Relaxed structures from a DFT study of anatase TiO2 with 6 Ge for Ti in 8 formula units; one quasi-random cell, stress-free

They can include metastable forms, forms that only their symmetry keeps from distorting, and reference structures, such as a clean host or a free molecule. Many lattices were held, and may come from another functional. Learned potentials proposed many of the starting structures, and made any amorphous part.

A crystal, started in the anatase structure (Ge3TiO8), relaxed in PBEsol with the lattice free:
{"group": "C2/m", "cell": {"a": 7.466, "b": 7.44, "c": 9.288, "beta": 90.1}, "sites": [["Ge", "4i", 0.1203, 0, 0.3718], ["Ge", "8j", 0.1254, 0.2496, 0.1218], ["O", "4i", 0.1224, 0, 0.1665], ["O", "4i", 0.1239, 0, 0.5777], ["O", "4i", 0.1285, 0.5, 0.1638], ["O", "4i", 0.1293, 0.5, 0.5846], ["O", "8j", 0.1237, 0.2481, 0.325], ["O", "8j", 0.1248, 0.251, 0.9198], ["Ti", "4i", 0.1217, 0.5, 0.374]]}

A crystal, started in the anatase structure (Ge3TiO8), relaxed in r2SCAN+rVV10 with the lattice free:
{"group": "C2/m", "cell": {"a": 7.44, "b": 7.423, "c": 9.213, "beta": 90.09}, "sites": [["Ge", "4i", 0.121, 0, 0.3715], ["Ge", "8j", 0.1254, 0.2493, 0.1217], ["O", "4i", 0.1226, 0, 0.1647], ["O", "4i", 0.123, 0, 0.5791], ["O", "4i", 0.1282, 0.5, 0.1615], ["O", "4i", 0.1296, 0.5, 0.5861], ["O", "8j", 0.124, 0.2472, 0.3259], ["O", "8j", 0.1248, 0.2508, 0.9185], ["Ti", "4i", 0.1226, 0.5, 0.3733]]}

A crystal, started in the anatase structure (Ge3TiO8), relaxed in LDA with the lattice free:
{"group": "C2/m", "cell": {"a": 7.397, "b": 7.371, "c": 9.225, "beta": 90.12}, "sites": [["Ge", "4i", 0.1205, 0, 0.3717], ["Ge", "8j", 0.1255, 0.2496, 0.1218], ["O", "4i", 0.1224, 0, 0.166], ["O", "4i", 0.1237, 0, 0.578], ["O", "4i", 0.1286, 0.5, 0.1635], ["O", "4i", 0.1295, 0.5, 0.5849], ["O", "8j", 0.1237, 0.2479, 0.3252], ["O", "8j", 0.1248, 0.2512, 0.9195], ["Ti", "4i", 0.122, 0.5, 0.3741]]}
